Relaxed structures from a DFT study of Pd on Al's site at the 1/2⟨110⟩ edge dislocation in Al (Fm-3m)

They can include metastable forms and reference structures, such as a clean host or a free molecule. Learned potentials proposed many of the starting structures, and made any amorphous part.

The defect in the dipole's cell (Al743Pd), relaxed in PBEsol with the first 500 atoms held:
744
Lattice="44.2214 0 0 0.0733 27.8419 2.4589 0 0 9.8355" pbc="T T T"
Al 5.705 1.381 0.748
Al 17.616 1.38 0.744
Al 8.663 1.494 0.717
Al 11.652 1.538 0.703
Al 14.649 1.497 0.713
Al 41.128 0.952 0.814
Al 44.054 1.094 0.795
Al 2.763 1.239 0.775
Al 20.571 1.227 0.774
Al 29.549 7.71 0.784
Al 32.38 7.662 0.786
Al 35.214 7.672 0.785
Al 38.047 7.735 0.78
Al 26.724 7.805 0.781
Al 40.875 7.838 0.775
Al 23.913 7.932 0.781
Al 43.688 7.966 0.775
Al 2.254 8.104 0.787
Al 21.132 8.079 0.795
Al 18.395 8.247 0.841
Al 4.997 8.258 0.827
Al 7.69 8.405 0.917
Al 15.707 8.394 0.939
Al 10.361 8.413 1.019
Al 13.035 8.398 1.031
Al 7.086 3.719 1.524
Al 16.238 3.718 1.517
Al 10.112 3.793 1.476
Al 13.195 3.79 1.47
Al 39.597 3.172 1.621
Al 42.499 3.298 1.605
Al 1.188 3.435 1.587
Al 22.164 3.411 1.589
Al 4.118 3.578 1.564
Al 19.221 3.568 1.561
Al 30.992 10.008 1.591
Al 33.796 9.988 1.591
Al 36.602 10.023 1.591
Al 28.193 10.083 1.593
Al 39.405 10.11 1.591
Al 25.406 10.202 1.598
Al 42.198 10.234 1.595
Al 0.751 10.38 1.605
Al 22.637 10.352 1.61
Al 3.505 10.539 1.625
Al 19.889 10.521 1.634
Al 41.995 17.297 1.618
Al 0.529 17.454 1.637
Al 3.306 17.599 1.646
Al 6.101 17.719 1.649
Al 17.312 17.719 1.646
Al 8.904 17.8 1.65
Al 11.71 17.828 1.65
Al 14.514 17.8 1.649
Al 6.241 10.697 1.658
Al 17.155 10.689 1.668
Al 8.977 10.79 1.696
Al 11.7 10.8 1.716
Al 14.421 10.78 1.704
Al 11.655 6.036 2.095
Al 8.524 6.027 2.199
Al 14.783 6.018 2.173
Al 5.454 5.922 2.335
Al 17.883 5.912 2.322
Al 32.364 5.342 2.441
Al 35.23 5.352 2.439
Al 38.097 5.42 2.431
Al 26.625 5.492 2.425
Al 40.967 5.527 2.42
Al 23.745 5.62 2.411
Al 43.842 5.652 2.407
Al 2.512 5.784 2.388
Al 20.845 5.761 2.386
Al 37.968 12.394 2.403
Al 40.745 12.508 2.413
Al 43.51 12.657 2.426
Al 2.047 12.819 2.445
Al 21.346 12.799 2.448
Al 1.468 26.739 2.443
Al 4.394 26.88 2.424
Al 19.069 26.879 2.423
Al 7.321 27.003 2.404
Al 16.133 27.007 2.401
Al 4.802 12.976 2.467
Al 18.598 12.964 2.473
Al 7.563 13.094 2.491
Al 10.326 13.146 2.512
Al 13.083 13.143 2.515
Al 15.841 13.085 2.497
Al 43.249 19.729 2.456
Al 1.818 19.867 2.466
Al 4.633 19.992 2.464
Al 18.784 19.995 2.46
Al 7.463 20.091 2.46
Al 10.297 20.148 2.455
Al 13.13 20.15 2.454
Al 15.961 20.096 2.456
Al 42.76 26.595 2.463
Al 1.297 1.166 3.244
Al 4.233 1.311 3.221
Al 19.095 1.305 3.219
Al 7.181 1.444 3.191
Al 16.135 1.446 3.186
Al 10.153 1.526 3.166
Al 13.155 1.528 3.164
Al 30.964 7.679 3.245
Al 33.797 7.66 3.245
Al 36.631 7.697 3.241
Al 28.135 7.753 3.241
Al 39.463 7.782 3.236
Al 25.316 7.866 3.239
Al 42.284 7.9 3.233
Al 0.865 8.034 3.237
Al 22.517 8.003 3.244
Al 39.321 14.789 3.223
Al 42.077 14.936 3.246
Al 39.665 0.886 3.283
Al 42.591 1.023 3.263
Al 3.632 8.179 3.261
Al 19.757 8.16 3.271
Al 6.349 8.34 3.325
Al 17.047 8.333 3.343
Al 0.611 15.098 3.266
Al 20.027 15.244 3.281
Al 3.373 15.255 3.282
Al 6.145 15.385 3.292
Al 17.263 15.379 3.293
Al 8.927 15.467 3.3
Al 11.709 15.494 3.305
Al 14.488 15.464 3.302
Al 0.233 22.114 3.297
Al 3.112 22.243 3.283
Al 5.983 22.359 3.272
Al 8.851 22.444 3.263
Al 14.583 22.448 3.261
Al 17.453 22.364 3.269
Al 11.717 22.477 3.258
Al 9.027 8.428 3.433
Al 11.697 8.394 3.499
Al 14.37 8.41 3.452
Al 11.652 3.796 3.923
Al 2.65 3.506 4.036
Al 20.697 3.488 4.035
Al 17.735 3.647 4
Al 5.596 3.651 4.005
Al 8.59 3.769 3.958
Al 14.726 3.768 3.95
Al 32.394 9.991 4.05
Al 35.199 9.999 4.049
Al 38.005 10.061 4.05
Al 38.147 3.118 4.088
Al 41.047 3.233 4.072
Al 23.627 3.337 4.059
Al 43.952 3.366 4.055
Al 29.592 10.04 4.051
Al 26.798 10.138 4.054
Al 40.803 10.168 4.051
Al 24.019 10.274 4.062
Al 43.587 10.305 4.057
Al 21.261 10.434 4.079
Al 2.13 10.458 4.072
Al 4.874 10.62 4.099
Al 18.521 10.609 4.109
Al 15.787 10.747 4.146
Al 7.609 10.757 4.136
Al 43.371 17.377 4.088
Al 1.915 17.529 4.102
Al 4.702 17.663 4.107
Al 18.706 17.662 4.103
Al 7.502 17.765 4.108
Al 10.307 17.821 4.109
Al 13.113 17.821 4.108
Al 15.914 17.766 4.107
Al 42.873 24.327 4.119
Al 1.567 24.467 4.101
Al 4.472 24.598 4.084
Al 18.979 24.6 4.082
Al 7.372 24.71 4.068
Al 16.072 24.715 4.065
Al 10.271 24.779 4.057
Al 13.17 24.782 4.056
Al 10.341 10.801 4.169
Al 13.059 10.794 4.173
Al 10.096 6.039 4.586
Al 13.213 6.032 4.57
Al 6.968 5.985 4.738
Al 16.353 5.978 4.715
Al 19.376 5.836 4.822
Al 3.973 5.853 4.828
Al 11.724 27.094 4.846
Al 33.797 5.339 4.899
Al 28.062 5.438 4.89
Al 36.663 5.38 4.894
Al 39.532 5.47 4.885
Al 25.187 5.554 4.878
Al 42.403 5.588 4.873
Al 1.063 5.718 4.858
Al 22.299 5.689 4.859
Al 39.358 12.445 4.867
Al 42.129 12.58 4.878
Al 0.669 12.738 4.894
Al 22.72 12.714 4.894
Al 3.424 12.899 4.914
Al 19.973 12.884 4.919
Al 6.181 13.042 4.938
Al 17.221 13.032 4.944
Al 41.868 19.656 4.902
Al 0.419 19.799 4.922
Al 3.223 19.931 4.925
Al 6.047 20.046 4.921
Al 17.374 20.05 4.917
Al 8.88 20.126 4.916
Al 14.546 20.129 4.914
Al 11.713 20.156 4.913
Al 41.292 26.522 4.933
Al 44.226 26.667 4.911
Al 2.931 26.811 4.892
Al 5.857 26.946 4.872
Al 17.601 26.947 4.871
Al 8.787 27.05 4.854
Al 14.664 27.054 4.852
Al 8.945 13.128 4.961
Al 14.462 13.121 4.967
Al 11.705 13.151 4.976
Al 8.663 1.494 5.635
Al 11.652 1.538 5.621
Al 14.649 1.497 5.631
Al 41.128 0.952 5.732
Al 44.054 1.094 5.713
Al 2.763 1.239 5.692
Al 20.571 1.227 5.692
Al 5.705 1.381 5.666
Al 17.616 1.38 5.662
Al 29.549 7.71 5.702
Al 32.38 7.662 5.704
Al 35.214 7.672 5.702
Al 38.047 7.735 5.698
Al 26.724 7.805 5.698
Al 40.875 7.838 5.693
Al 23.913 7.932 5.698
Al 43.688 7.966 5.693
Al 2.254 8.104 5.704
Al 21.132 8.079 5.712
Al 4.997 8.258 5.745
Al 40.7 14.858 5.694
Al 43.454 15.017 5.716
Al 1.99 15.178 5.734
Al 4.758 15.325 5.746
Al 18.647 15.317 5.747
Al 1.674 22.179 5.749
Al 4.548 22.304 5.736
Al 18.89 22.308 5.734
Al 7.418 22.407 5.726
Al 16.018 22.412 5.723
Al 10.284 22.468 5.719
Al 13.15 22.47 5.718
Al 18.395 8.247 5.759
Al 7.69 8.405 5.835
Al 7.536 15.433 5.756
Al 15.876 15.428 5.757
Al 10.318 15.488 5.762
Al 13.099 15.486 5.763
Al 43.008 22.048 5.767
Al 10.361 8.413 5.937
Al 13.035 8.397 5.948
Al 15.707 8.394 5.856
Al 7.086 3.719 6.442
Al 16.238 3.718 6.435
Al 10.112 3.792 6.393
Al 13.195 3.789 6.388
Al 39.597 3.172 6.539
Al 42.499 3.298 6.522
Al 1.188 3.435 6.505
Al 22.164 3.411 6.507
Al 4.118 3.578 6.481
Al 19.221 3.568 6.479
Al 30.992 10.008 6.509
Al 33.796 9.988 6.508
Al 36.602 10.023 6.508
Al 28.193 10.083 6.511
Al 39.405 10.11 6.509
Al 25.406 10.202 6.516
Al 42.198 10.234 6.512
Al 0.751 10.38 6.522
Al 22.637 10.352 6.528
Al 3.505 10.539 6.543
Al 41.995 17.297 6.536
Al 5.922 24.658 6.534
Al 17.525 24.662 6.532
Al 8.822 24.752 6.52
Al 11.72 24.79 6.514
Al 14.621 24.756 6.518
Al 19.889 10.521 6.552
Al 6.241 10.697 6.576
Al 17.155 10.689 6.586
Al 8.977 10.79 6.614
Al 11.7 10.8 6.634
Al 14.421 10.78 6.622
Al 0.529 17.454 6.555
Al 3.306 17.599 6.564
Al 6.101 17.719 6.567
Al 17.312 17.719 6.564
Al 8.904 17.8 6.567
Al 11.71 17.828 6.567
Al 14.514 17.8 6.566
Al 0.112 24.398 6.568
Al 3.02 24.534 6.551
Al 11.655 6.036 7.013
Al 8.525 6.027 7.116
Al 14.782 6.018 7.09
Al 17.883 5.912 7.24
Al 38.097 5.42 7.349
Al 26.625 5.492 7.343
Al 40.967 5.527 7.338
Al 23.745 5.62 7.328
Al 43.842 5.652 7.325
Al 2.512 5.784 7.306
Al 20.845 5.761 7.304
Al 5.454 5.922 7.253
Al 37.968 12.394 7.321
Al 40.745 12.508 7.331
Al 43.51 12.657 7.344
Al 4.394 26.88 7.342
Al 19.069 26.879 7.341
Al 7.321 27.003 7.321
Al 16.133 27.007 7.319
Al 10.255 27.081 7.307
Al 13.195 27.084 7.307
Al 32.364 5.342 7.358
Al 35.23 5.352 7.356
Al 2.047 12.819 7.362
Al 21.346 12.799 7.365
Al 4.802 12.976 7.385
Al 18.598 12.964 7.391
Al 7.563 13.094 7.408
Al 10.326 13.146 7.43
Al 13.083 13.143 7.433
Al 15.841 13.085 7.415
Al 43.249 19.729 7.374
Al 1.818 19.867 7.383
Al 4.633 19.992 7.382
Al 18.784 19.995 7.377
Al 7.463 20.091 7.377
Al 10.297 20.148 7.373
Al 13.13 20.15 7.372
Al 15.961 20.096 7.374
Al 42.76 26.595 7.38
Al 1.468 26.739 7.361
Al 4.233 1.311 8.139
Al 19.095 1.305 8.136
Al 7.181 1.444 8.108
Al 16.135 1.446 8.104
Al 10.153 1.526 8.083
Al 13.154 1.528 8.081
Al 39.321 14.789 8.141
Al 39.665 0.886 8.2
Al 42.591 1.023 8.18
Al 1.297 1.166 8.161
Al 30.964 7.68 8.162
Al 33.797 7.66 8.162
Al 36.631 7.697 8.159
Al 28.135 7.753 8.158
Al 39.463 7.782 8.153
Al 25.316 7.866 8.156
Al 42.284 7.9 8.15
Al 0.865 8.034 8.155
Al 22.518 8.003 8.161
Al 3.632 8.179 8.178
Al 19.757 8.159 8.188
Al 6.349 8.34 8.242
Al 42.077 14.936 8.164
Al 0.611 15.098 8.184
Al 20.027 15.244 8.198
Al 3.373 15.255 8.199
Al 6.145 15.385 8.21
Al 17.263 15.379 8.211
Al 8.927 15.467 8.218
Al 11.709 15.494 8.223
Al 14.488 15.464 8.22
Al 0.233 22.114 8.215
Al 3.112 22.243 8.201
Al 5.983 22.359 8.19
Al 8.851 22.444 8.18
Al 14.583 22.448 8.178
Al 17.453 22.364 8.187
Al 11.717 22.477 8.176
Al 17.047 8.334 8.26
Al 9.026 8.428 8.35
Al 11.697 8.394 8.416
Al 14.37 8.41 8.369
Al 11.652 3.796 8.841
Al 17.735 3.647 8.917
Al 5.597 3.651 8.922
Al 8.59 3.769 8.875
Al 14.726 3.768 8.867
Al 38.147 3.118 9.005
Al 41.047 3.233 8.989
Al 23.627 3.337 8.976
Al 43.952 3.366 8.972
Al 2.649 3.506 8.953
Al 20.697 3.488 8.953
Al 29.592 10.04 8.968
Al 32.394 9.991 8.967
Al 35.199 9.999 8.967
Al 26.798 10.138 8.971
Al 38.005 10.061 8.967
Al 40.803 10.168 8.969
Al 24.019 10.274 8.979
Al 43.587 10.305 8.975
Al 21.261 10.434 8.996
Al 2.13 10.458 8.99
Al 4.874 10.62 9.017
Al 18.522 10.609 9.026
Al 43.371 17.377 9.005
Al 1.915 17.529 9.019
Al 4.702 17.663 9.024
Al 18.706 17.662 9.021
Al 7.502 17.765 9.025
Al 10.307 17.821 9.026
Al 13.113 17.821 9.025
Al 15.914 17.766 9.024
Al 42.874 24.327 9.037
Al 1.567 24.467 9.018
Al 4.472 24.598 9.001
Al 18.979 24.6 8.999
Al 7.372 24.71 8.985
Al 16.072 24.715 8.983
Al 10.271 24.779 8.975
Al 13.17 24.782 8.974
Al 15.787 10.747 9.063
Al 7.609 10.757 9.053
Al 10.341 10.801 9.086
Al 13.059 10.794 9.09
Al 10.095 6.039 9.503
Al 13.213 6.032 9.488
Al 16.352 5.978 9.631
Al 19.376 5.836 9.739
Al 3.973 5.853 9.745
Al 6.968 5.985 9.654
Al 33.797 5.339 9.816
Al 28.062 5.438 9.807
Al 36.663 5.38 9.811
Al 39.532 5.47 9.802
Al 25.187 5.554 9.795
Al 42.403 5.588 9.79
Al 1.063 5.718 9.775
Al 22.299 5.689 9.777
Al 39.358 12.445 9.784
Al 42.129 12.58 9.795
Al 0.669 12.738 9.811
Al 22.72 12.714 9.812
Al 3.424 12.899 9.832
Al 19.973 12.884 9.837
Al 41.868 19.656 9.819
Al 0.419 19.799 9.839
Al 3.223 19.932 9.842
Al 6.047 20.046 9.838
Al 17.374 20.05 9.834
Al 8.88 20.126 9.833
Al 14.546 20.129 9.831
Al 11.713 20.156 9.83
Al 44.226 26.667 9.828
Al 2.931 26.811 9.81
Al 5.857 26.946 9.79
Al 17.601 26.948 9.788
Al 8.787 27.05 9.771
Al 11.724 27.094 9.764
Al 14.664 27.054 9.77
Al 6.181 13.042 9.855
Al 17.221 13.032 9.861
Al 8.945 13.128 9.878
Al 14.462 13.122 9.884
Al 11.705 13.151 9.893
Al 41.292 26.522 9.85
Al 40.7 14.858 10.611
Al 43.454 15.017 10.633
Al 7.418 22.407 10.643
Al 16.018 22.412 10.64
Al 10.284 22.468 10.636
Al 13.15 22.47 10.635
Al 1.99 15.178 10.651
Al 4.758 15.325 10.664
Al 18.647 15.317 10.664
Al 7.536 15.433 10.673
Al 15.876 15.428 10.674
Al 10.318 15.488 10.68
Al 13.099 15.486 10.681
Al 43.008 22.048 10.684
Al 1.674 22.179 10.666
Al 4.548 22.304 10.654
Al 18.89 22.308 10.651
Al 17.525 24.662 11.449
Al 8.822 24.751 11.437
Al 11.72 24.79 11.431
Al 14.621 24.756 11.435
Al 0.112 24.398 11.485
Al 3.02 24.534 11.468
Al 5.922 24.658 11.452
Al 10.255 27.081 12.225
Al 13.195 27.084 12.224
Al 32.328 0.705 0.848
Al 35.251 0.715 0.844
Al 29.4 0.781 0.828
Al 38.199 0.827 0.837
Al 26.452 0.923 0.812
Al 23.515 1.07 0.793
Al 33.805 17 1.532
Al 31.077 17.063 1.542
Al 30.902 3.046 1.635
Al 33.797 3.017 1.642
Al 27.999 3.136 1.62
Al 36.692 3.066 1.636
Al 25.084 3.268 1.608
Al 36.529 17.022 1.558
Al 28.36 17.137 1.572
Al 39.26 17.135 1.591
Al 25.619 17.28 1.594
Al 22.868 17.445 1.621
Al 20.098 17.595 1.64
Al 32.496 19.382 2.236
Al 35.155 19.37 2.274
Al 29.824 19.521 2.262
Al 29.498 5.391 2.434
Al 32.404 12.328 2.394
Al 35.186 12.331 2.397
Al 29.627 12.379 2.399
Al 26.855 12.486 2.409
Al 24.097 12.634 2.426
Al 37.812 19.42 2.356
Al 27.108 19.545 2.378
Al 40.504 19.578 2.425
Al 24.376 19.722 2.43
Al 22.001 26.73 2.44
Al 21.594 19.865 2.453
Al 33.842 26.216 2.514
Al 30.89 26.254 2.513
Al 36.871 26.335 2.53
Al 27.891 26.429 2.486
Al 39.818 26.452 2.489
Al 24.945 26.572 2.461
Al 22.044 1.148 3.243
Al 31.04 14.695 3.191
Al 33.796 14.663 3.188
Al 36.559 14.69 3.205
Al 28.284 14.777 3.212
Al 25.532 14.92 3.233
Al 30.86 0.743 3.301
Al 33.797 0.708 3.315
Al 36.727 0.767 3.3
Al 27.924 0.853 3.276
Al 24.983 0.995 3.26
Al 22.783 15.083 3.258
Al 26.146 21.96 3.308
Al 41.554 21.981 3.327
Al 23.213 22.109 3.292
Al 20.328 22.244 3.277
Al 38.586 21.844 3.406
Al 29.262 21.878 3.427
Al 32.318 21.745 3.567
Al 35.486 21.761 3.609
Al 32.444 17.019 3.994
Al 35.165 17.002 4.006
Al 29.717 17.078 4.01
Al 37.897 17.065 4.035
Al 26.988 17.202 4.043
Al 32.35 3.02 4.101
Al 35.247 3.036 4.101
Al 29.449 3.085 4.088
Al 26.542 3.2 4.072
Al 40.628 17.215 4.064
Al 24.246 17.365 4.066
Al 21.486 17.523 4.09
Al 27.797 24.148 4.131
Al 39.932 24.184 4.149
Al 24.825 24.305 4.103
Al 21.888 24.461 4.096
Al 33.865 23.987 4.207
Al 36.965 24.056 4.215
Al 30.84 24.035 4.252
Al 31.135 19.408 4.701
Al 33.811 19.405 4.699
Al 36.476 19.373 4.771
Al 28.47 19.506 4.779
Al 30.932 5.355 4.898
Al 31.014 12.349 4.856
Al 33.794 12.321 4.855
Al 28.241 12.427 4.863
Al 36.577 12.355 4.86
Al 25.474 12.556 4.875
Al 39.149 19.496 4.857
Al 25.752 19.642 4.869
Al 22.989 19.794 4.902
Al 20.191 19.931 4.915
Al 26.419 26.493 4.925
Al 23.472 26.649 4.907
Al 20.535 26.805 4.892
Al 32.384 26.263 4.999
Al 35.364 26.274 4.986
Al 29.389 26.35 4.956
Al 38.347 26.388 4.971
Al 32.417 14.671 5.649
Al 26.449 0.925 5.728
Al 23.512 1.073 5.712
Al 29.662 14.734 5.66
Al 35.174 14.672 5.656
Al 37.94 14.731 5.674
Al 26.905 14.838 5.68
Al 24.157 14.999 5.704
Al 21.407 15.165 5.729
Al 21.761 22.177 5.739
Al 32.325 0.705 5.776
Al 35.262 0.727 5.773
Al 29.388 0.793 5.753
Al 38.196 0.822 5.75
Al 27.593 21.894 5.788
Al 40.08 21.913 5.817
Al 24.658 22.037 5.758
Al 30.78 21.785 6.027
Al 37.051 21.793 5.952
Al 33.863 21.773 6.079
Al 27.996 3.141 6.54
Al 25.084 3.268 6.526
Al 31.084 17.04 6.464
Al 33.795 17.024 6.455
Al 36.526 17.026 6.478
Al 28.346 17.123 6.488
Al 39.26 17.136 6.51
Al 25.613 17.281 6.511
Al 22.865 17.445 6.538
Al 20.431 24.532 6.548
Al 30.901 3.042 6.558
Al 33.797 3.018 6.562
Al 36.695 3.069 6.554
Al 20.098 17.594 6.557
Al 29.257 24.072 6.629
Al 38.451 24.115 6.639
Al 26.273 24.239 6.573
Al 41.407 24.257 6.592
Al 23.345 24.387 6.558
Al 32.341 23.997 6.749
Al 35.411 24.006 6.673
Al 29.789 19.403 7.207
Al 35.123 19.393 7.174
Al 32.449 19.473 7.168
Al 32.404 12.329 7.313
Al 35.185 12.333 7.316
Al 29.627 12.383 7.317
Al 26.856 12.487 7.327
Al 24.096 12.632 7.342
Al 37.798 19.421 7.276
Al 27.106 19.56 7.299
Al 40.498 19.579 7.343
Al 24.373 19.72 7.349
Al 29.499 5.392 7.355
Al 21.59 19.862 7.368
Al 30.865 26.304 7.43
Al 36.852 26.322 7.438
Al 27.889 26.429 7.392
Al 39.82 26.453 7.409
Al 24.937 26.58 7.373
Al 22.002 26.728 7.359
Al 33.874 26.254 7.47
Al 31.039 14.696 8.113
Al 33.792 14.672 8.108
Al 36.556 14.695 8.122
Al 28.285 14.781 8.129
Al 30.86 0.72 8.221
Al 33.785 0.696 8.229
Al 36.733 0.772 8.223
Al 27.921 0.854 8.2
Al 24.98 0.998 8.181
Al 22.041 1.15 8.162
Al 25.528 14.913 8.151
Al 22.781 15.081 8.175
Al 26.135 21.969 8.244
Al 41.555 21.981 8.242
Al 23.205 22.105 8.201
Al 20.327 22.243 8.197
Al 29.074 21.811 8.298
Al 38.583 21.845 8.33
Al 35.491 21.766 8.472
Al 32.303 21.811 8.672
Al 32.435 17.045 8.917
Al 35.156 17.017 8.918
Al 29.721 17.084 8.942
Al 32.348 3.022 9.018
Al 35.243 3.031 9.018
Al 29.453 3.083 9.007
Al 26.542 3.201 8.992
Al 37.892 17.069 8.952
Al 26.975 17.187 8.956
Al 40.626 17.215 8.983
Al 24.239 17.361 8.987
Al 21.483 17.52 9.009
Al 27.72 24.178 9.042
Al 24.802 24.315 9.024
Al 21.887 24.459 9.012
Al 30.695 24.022 9.088
Al 36.95 24.054 9.114
Al 39.936 24.184 9.071
Al 33.926 23.992 9.196
Al 33.795 19.426 9.611
Al 28.439 19.45 9.716
Al 36.464 19.379 9.683
Al 31.119 19.507 9.661
Al 30.933 5.358 9.816
Al 31.014 12.346 9.773
Al 33.793 12.325 9.771
Al 28.241 12.428 9.78
Al 36.578 12.355 9.777
Al 25.475 12.556 9.792
Al 39.146 19.495 9.772
Al 25.742 19.643 9.784
Al 22.982 19.789 9.818
Al 20.191 19.931 9.834
Al 26.405 26.509 9.846
Al 23.471 26.653 9.827
Al 20.535 26.805 9.809
Al 32.348 26.209 9.909
Al 29.363 26.347 9.876
Al 35.376 26.283 9.925
Al 38.344 26.385 9.882
Al 29.662 14.732 10.579
Al 32.414 14.676 10.564
Al 35.176 14.668 10.569
Al 37.941 14.731 10.59
Al 26.908 14.845 10.601
Al 24.155 14.996 10.622
Al 21.406 15.163 10.647
Pd 30.297 21.883 10.64
Al 27.607 21.885 10.737
Al 40.084 21.912 10.734
Al 24.642 22.038 10.67
Al 21.764 22.176 10.66
Al 37.045 21.791 10.862
Al 33.995 21.75 11.04
Al 32.183 23.815 11.516
Al 29.254 24.095 11.549
Al 38.445 24.112 11.548
Al 26.298 24.229 11.492
Al 41.409 24.257 11.51
Al 23.345 24.39 11.481
Al 20.433 24.532 11.465
Al 35.466 24.024 11.631
